Relaxed structures from a DFT study of cyclo[CH2CH2CH2CHCH] adsorbed on Al-terminated Al3Ta(110)

They can include metastable forms and reference structures, such as a clean host or a free molecule. Learned potentials proposed many of the starting structures, and made any amorphous part.

A slab (Al66C5H8Ta18), relaxed in rev-vdW-DF2 with the first 48 atoms held:
97
Lattice="10.8783 0 0 -2.7196 12.8247 0 0 0 25" pbc="T T F"
Al 1.36 2.138 6
Al 4.079 2.138 6
Al 6.799 2.138 6
Al 9.518 2.138 6
Al -1.36 6.412 6
Al 1.36 6.412 6
Al 4.079 6.412 6
Al 6.799 6.412 6
Al -1.36 10.687 6
Al 1.36 10.687 6
Al 4.079 10.687 6
Al 6.799 10.687 6
Al 0 0 7.36
Ta 2.72 0 7.36
Al 5.439 0 7.36
Ta 8.159 0 7.36
Ta 0 4.275 7.36
Al 2.72 4.275 7.36
Ta 5.439 4.275 7.36
Al 8.159 4.275 7.36
Al 0 8.55 7.36
Ta 2.72 8.55 7.36
Al 5.439 8.55 7.36
Ta 8.159 8.55 7.36
Al 1.36 2.138 8.72
Al 4.079 2.138 8.72
Al 6.799 2.138 8.72
Al 9.518 2.138 8.72
Al -1.36 6.412 8.72
Al 1.36 6.412 8.72
Al 4.079 6.412 8.72
Al 6.799 6.412 8.72
Al -1.36 10.687 8.72
Al 1.36 10.687 8.72
Al 4.079 10.687 8.72
Al 6.799 10.687 8.72
Ta 0 0 10.079
Al 2.72 0 10.079
Ta 5.439 0 10.079
Al 8.159 0 10.079
Al 0 4.275 10.079
Ta 2.72 4.275 10.079
Al 5.439 4.275 10.079
Ta 8.159 4.275 10.079
Ta 0 8.55 10.079
Al 2.72 8.55 10.079
Ta 5.439 8.55 10.079
Al 8.159 8.55 10.079
Al 6.797 2.143 11.397
Al 9.52 2.142 11.398
Al -1.36 6.417 11.412
Al 1.361 6.406 11.409
Al 4.078 6.405 11.409
Al 6.8 6.416 11.413
Al -1.361 10.694 11.413
Al 1.361 10.693 11.414
Al 4.078 10.685 11.411
Al 6.799 10.686 11.41
Al 1.361 2.134 11.472
Al 4.079 2.134 11.474
Ta 0.001 12.817 12.739
Ta -0.014 4.276 12.769
Ta 5.453 4.275 12.77
Ta 2.722 8.534 12.802
Ta 8.156 8.557 12.793
Ta 5.436 12.821 12.784
Al 0.012 0.037 13.002
Al 5.426 0.032 13.006
Al 2.719 4.179 12.997
Al 8.159 4.29 12.98
Al 5.44 8.544 12.996
Al -0.002 8.552 13.005
Al 6.817 2.165 14.024
Al 9.498 2.166 14.026
Al 1.349 6.388 14.042
Al 4.085 6.389 14.042
Al -1.345 10.714 14.047
Al 1.346 10.708 14.05
Al 4.071 10.688 14.047
Al 6.804 10.693 14.046
Al -1.357 6.401 14.052
Al 6.8 6.402 14.052
Al 1.321 2.112 14.303
Al 4.116 2.111 14.302
H 2.684 4.777 16.072
C 1.934 2.073 16.24
C 3.501 2.085 16.239
H 1.541 1.125 16.647
H 3.908 1.148 16.659
H 4.835 3.806 16.729
H 0.566 3.757 16.768
C 2.698 4.237 17.041
C 1.504 3.28 17.102
C 3.916 3.308 17.085
H 2.695 4.997 17.837
H 1.349 2.961 18.149
H 4.1 3.002 18.131

A slab (Al66C5H8Ta18), relaxed in rev-vdW-DF2 with the first 48 atoms held:
97
Lattice="10.8783 0 0 -2.7196 12.8247 0 0 0 25" pbc="T T F"
Al 1.36 2.138 6
Al 4.079 2.138 6
Al 6.799 2.138 6
Al 9.518 2.138 6
Al -1.36 6.412 6
Al 1.36 6.412 6
Al 4.079 6.412 6
Al 6.799 6.412 6
Al -1.36 10.687 6
Al 1.36 10.687 6
Al 4.079 10.687 6
Al 6.799 10.687 6
Al 0 0 7.36
Ta 2.72 0 7.36
Al 5.439 0 7.36
Ta 8.159 0 7.36
Ta 0 4.275 7.36
Al 2.72 4.275 7.36
Ta 5.439 4.275 7.36
Al 8.159 4.275 7.36
Al 0 8.55 7.36
Ta 2.72 8.55 7.36
Al 5.439 8.55 7.36
Ta 8.159 8.55 7.36
Al 1.36 2.138 8.72
Al 4.079 2.138 8.72
Al 6.799 2.138 8.72
Al 9.518 2.138 8.72
Al -1.36 6.412 8.72
Al 1.36 6.412 8.72
Al 4.079 6.412 8.72
Al 6.799 6.412 8.72
Al -1.36 10.687 8.72
Al 1.36 10.687 8.72
Al 4.079 10.687 8.72
Al 6.799 10.687 8.72
Ta 0 0 10.079
Al 2.72 0 10.079
Ta 5.439 0 10.079
Al 8.159 0 10.079
Al 0 4.275 10.079
Ta 2.72 4.275 10.079
Al 5.439 4.275 10.079
Ta 8.159 4.275 10.079
Ta 0 8.55 10.079
Al 2.72 8.55 10.079
Ta 5.439 8.55 10.079
Al 8.159 8.55 10.079
Al 1.36 2.14 11.411
Al 4.078 2.138 11.415
Al 6.798 2.136 11.412
Al 9.518 2.136 11.413
Al -1.359 6.411 11.395
Al 1.36 6.412 11.424
Al 4.078 6.415 11.401
Al 6.799 6.412 11.411
Al -1.359 10.687 11.415
Al 1.36 10.685 11.413
Al 4.08 10.688 11.414
Al 6.799 10.689 11.411
Ta 2.719 -0.001 12.79
Ta 8.158 0 12.788
Ta -0.004 4.281 12.786
Ta 5.437 4.275 12.79
Ta 2.723 8.542 12.787
Ta 8.159 8.55 12.787
Al 0 -0.001 13.002
Al 5.439 -0.001 13.004
Al 2.715 4.287 13.018
Al 8.154 4.267 12.998
Al 0.005 8.541 13.019
Al 5.443 8.557 12.994
Al 1.359 2.138 14.047
Al 9.519 2.14 14.049
Al 4.088 6.428 14.019
Al 6.799 6.414 14.047
Al 9.508 6.402 14.007
Al 4.077 2.139 14.053
Al 6.8 2.136 14.053
Al 1.351 6.408 14.126
Al -1.358 10.686 14.052
Al 1.36 10.685 14.052
Al 4.077 10.682 14.05
Al 6.797 10.688 14.051
H 1.823 7.935 16.546
H 0.452 3.982 16.623
H 2.664 5.47 16.592
H 9.514 5.47 16.582
H -0.848 7.793 16.634
C 1.642 5.788 16.814
C 1.206 7.068 16.792
C 0.589 4.838 17.308
C -0.207 7.185 17.297
C -0.684 5.714 17.416
H 0.897 4.415 18.281
H 9.635 5.53 18.342
H -0.203 7.702 18.274

A slab (Al66C5H8Ta18), relaxed in rev-vdW-DF2 with the first 48 atoms held:
97
Lattice="10.8783 0 0 -2.7196 12.8247 0 0 0 25" pbc="T T F"
Al 1.36 2.138 6
Al 4.079 2.138 6
Al 6.799 2.138 6
Al 9.518 2.138 6
Al -1.36 6.412 6
Al 1.36 6.412 6
Al 4.079 6.412 6
Al 6.799 6.412 6
Al -1.36 10.687 6
Al 1.36 10.687 6
Al 4.079 10.687 6
Al 6.799 10.687 6
Al 0 0 7.36
Ta 2.72 0 7.36
Al 5.439 0 7.36
Ta 8.159 0 7.36
Ta 0 4.275 7.36
Al 2.72 4.275 7.36
Ta 5.439 4.275 7.36
Al 8.159 4.275 7.36
Al 0 8.55 7.36
Ta 2.72 8.55 7.36
Al 5.439 8.55 7.36
Ta 8.159 8.55 7.36
Al 1.36 2.138 8.72
Al 4.079 2.138 8.72
Al 6.799 2.138 8.72
Al 9.518 2.138 8.72
Al -1.36 6.412 8.72
Al 1.36 6.412 8.72
Al 4.079 6.412 8.72
Al 6.799 6.412 8.72
Al -1.36 10.687 8.72
Al 1.36 10.687 8.72
Al 4.079 10.687 8.72
Al 6.799 10.687 8.72
Ta 0 0 10.079
Al 2.72 0 10.079
Ta 5.439 0 10.079
Al 8.159 0 10.079
Al 0 4.275 10.079
Ta 2.72 4.275 10.079
Al 5.439 4.275 10.079
Ta 8.159 4.275 10.079
Ta 0 8.55 10.079
Al 2.72 8.55 10.079
Ta 5.439 8.55 10.079
Al 8.159 8.55 10.079
Al 1.358 2.137 11.415
Al 4.079 2.139 11.413
Al 6.798 2.139 11.412
Al 9.519 2.135 11.413
Al -1.359 6.412 11.412
Al 1.359 6.41 11.412
Al 4.08 6.412 11.414
Al 6.799 6.415 11.415
Al -1.361 10.685 11.402
Al 1.36 10.687 11.409
Al 4.08 10.689 11.397
Al 6.799 10.687 11.422
Ta 2.718 0 12.79
Ta 0 4.275 12.789
Ta 5.438 4.276 12.789
Ta 2.72 8.55 12.787
Ta 8.163 8.558 12.787
Ta 5.434 12.819 12.787
Al 5.435 0.007 12.998
Al 2.719 4.275 13.003
Al 8.158 4.277 13.004
Al 0.004 8.543 12.993
Al 5.444 8.559 13.019
Al 8.153 12.813 13.018
Al 6.801 2.135 14.048
Al 9.518 2.137 14.049
Al 9.514 6.418 14.05
Al -1.35 10.675 14.02
Al 1.359 10.685 14.046
Al 4.069 10.697 14.008
Al 1.356 2.137 14.053
Al 4.08 2.139 14.052
Al 1.358 6.412 14.05
Al 4.082 6.413 14.052
Al 6.799 6.415 14.053
Al 6.79 10.692 14.125
H 7.496 9.256 16.546
H 8.262 0.129 16.599
H 4.831 9.016 16.602
H 3.951 11.219 16.616
H 7.958 11.82 16.574
C 6.757 10.023 16.789
C 6.996 11.354 16.803
C 5.374 9.694 17.284
C 5.812 12.138 17.294
C 4.689 11.079 17.426
H 5.447 9.162 18.25
H 6.058 12.616 18.259
H 4.132 11.173 18.368

A slab (Al66C5H8Ta18), relaxed in rev-vdW-DF2 with the first 48 atoms held:
97
Lattice="10.8783 0 0 -2.7196 12.8247 0 0 0 25" pbc="T T F"
Al 1.36 2.138 6
Al 4.079 2.138 6
Al 6.799 2.138 6
Al 9.518 2.138 6
Al -1.36 6.412 6
Al 1.36 6.412 6
Al 4.079 6.412 6
Al 6.799 6.412 6
Al -1.36 10.687 6
Al 1.36 10.687 6
Al 4.079 10.687 6
Al 6.799 10.687 6
Al 0 0 7.36
Ta 2.72 0 7.36
Al 5.439 0 7.36
Ta 8.159 0 7.36
Ta 0 4.275 7.36
Al 2.72 4.275 7.36
Ta 5.439 4.275 7.36
Al 8.159 4.275 7.36
Al 0 8.55 7.36
Ta 2.72 8.55 7.36
Al 5.439 8.55 7.36
Ta 8.159 8.55 7.36
Al 1.36 2.138 8.72
Al 4.079 2.138 8.72
Al 6.799 2.138 8.72
Al 9.518 2.138 8.72
Al -1.36 6.412 8.72
Al 1.36 6.412 8.72
Al 4.079 6.412 8.72
Al 6.799 6.412 8.72
Al -1.36 10.687 8.72
Al 1.36 10.687 8.72
Al 4.079 10.687 8.72
Al 6.799 10.687 8.72
Ta 0 0 10.079
Al 2.72 0 10.079
Ta 5.439 0 10.079
Al 8.159 0 10.079
Al 0 4.275 10.079
Ta 2.72 4.275 10.079
Al 5.439 4.275 10.079
Ta 8.159 4.275 10.079
Ta 0 8.55 10.079
Al 2.72 8.55 10.079
Ta 5.439 8.55 10.079
Al 8.159 8.55 10.079
Al 1.359 2.135 11.412
Al 4.08 2.138 11.413
Al 6.799 2.139 11.412
Al 9.52 2.138 11.415
Al -1.36 6.415 11.413
Al 1.358 6.412 11.415
Al 4.079 6.41 11.411
Al 6.798 6.411 11.413
Al -1.36 10.688 11.425
Al 1.358 10.689 11.397
Al 4.079 10.687 11.413
Al 6.8 10.685 11.398
Ta 8.16 0.001 12.79
Ta 0 4.275 12.791
Ta 5.439 4.275 12.787
Ta 2.718 8.549 12.787
Ta 8.154 8.556 12.785
Ta 0.004 12.818 12.788
Al 5.443 0.008 13
Al 2.719 4.277 13.002
Al 8.158 4.277 13.003
Al 5.434 8.54 12.994
Al -0.007 8.558 13.018
Al -2.714 12.813 13.021
Al 1.361 2.139 14.048
Al 4.079 2.139 14.047
Al 6.801 6.418 14.049
Al 1.368 10.694 14.012
Al 4.08 10.685 14.049
Al 6.79 10.671 14.011
Al 6.798 2.139 14.053
Al 9.519 2.137 14.051
Al 1.358 6.414 14.053
Al 4.08 6.412 14.05
Al 9.517 6.415 14.051
Al -1.356 10.688 14.131
H 0.515 12.743 16.398
H 0.946 0.438 16.63
H -1.067 9.122 16.582
H 1.243 10.494 16.669
H 7.899 10.879 16.672
C -0.927 10.185 16.795
C -1.923 11.101 16.836
C 0.37 10.768 17.292
C 0.102 12.29 17.315
C -1.438 12.447 17.296
H 0.57 12.791 18.173
H 0.585 10.36 18.297
H -1.856 12.67 18.294

A slab (Al66C5H8Ta18), relaxed in rev-vdW-DF2 with the first 48 atoms held:
97
Lattice="10.8783 0 0 -2.7196 12.8247 0 0 0 25" pbc="T T F"
Al 1.36 2.138 6
Al 4.079 2.138 6
Al 6.799 2.138 6
Al 9.518 2.138 6
Al -1.36 6.412 6
Al 1.36 6.412 6
Al 4.079 6.412 6
Al 6.799 6.412 6
Al -1.36 10.687 6
Al 1.36 10.687 6
Al 4.079 10.687 6
Al 6.799 10.687 6
Al 0 0 7.36
Ta 2.72 0 7.36
Al 5.439 0 7.36
Ta 8.159 0 7.36
Ta 0 4.275 7.36
Al 2.72 4.275 7.36
Ta 5.439 4.275 7.36
Al 8.159 4.275 7.36
Al 0 8.55 7.36
Ta 2.72 8.55 7.36
Al 5.439 8.55 7.36
Ta 8.159 8.55 7.36
Al 1.36 2.138 8.72
Al 4.079 2.138 8.72
Al 6.799 2.138 8.72
Al 9.518 2.138 8.72
Al -1.36 6.412 8.72
Al 1.36 6.412 8.72
Al 4.079 6.412 8.72
Al 6.799 6.412 8.72
Al -1.36 10.687 8.72
Al 1.36 10.687 8.72
Al 4.079 10.687 8.72
Al 6.799 10.687 8.72
Ta 0 0 10.079
Al 2.72 0 10.079
Ta 5.439 0 10.079
Al 8.159 0 10.079
Al 0 4.275 10.079
Ta 2.72 4.275 10.079
Al 5.439 4.275 10.079
Ta 8.159 4.275 10.079
Ta 0 8.55 10.079
Al 2.72 8.55 10.079
Ta 5.439 8.55 10.079
Al 8.159 8.55 10.079
Al 1.359 2.13 11.411
Al 4.081 2.141 11.411
Al 6.798 2.142 11.41
Al 9.52 2.131 11.412
Al -1.359 6.418 11.412
Al 1.358 6.41 11.412
Al 4.08 6.411 11.41
Al 6.798 6.42 11.412
Al 1.358 10.692 11.397
Al 4.081 10.691 11.397
Al -1.36 10.686 11.472
Al 6.8 10.686 11.47
Ta 8.16 8.545 12.748
Ta 2.737 0.001 12.763
Ta 8.142 0.001 12.763
Ta 0.003 4.258 12.802
Ta 5.436 4.281 12.791
Ta 2.717 8.545 12.783
Al 5.439 0.014 12.979
Al 2.72 4.268 12.998
Al 8.158 4.271 13.005
Al -0.013 8.582 13.019
Al 5.451 8.586 13.014
Al 8.158 12.74 12.978
Al 1.365 2.109 14.05
Al 4.081 2.127 14.049
Al 6.802 2.125 14.049
Al 9.51 2.108 14.049
Al 1.352 6.413 14.048
Al 4.084 6.417 14.046
Al 6.811 6.431 14.041
Al 9.509 6.425 14.043
Al 1.38 10.714 14.025
Al 4.056 10.715 14.025
Al -1.321 10.672 14.295
Al 6.758 10.673 14.294
C -1.944 10.89 16.217
C 7.376 10.876 16.218
H 8.194 8.178 16.299
H 6.961 11.846 16.545
H -1.547 11.873 16.527
H 6.042 9.195 16.852
H -0.569 9.257 16.883
C 8.179 8.804 17.209
C 6.957 9.729 17.167
C -1.505 9.764 17.18
H 8.184 8.131 18.081
H 6.759 10.127 18.179
H -1.336 10.176 18.192
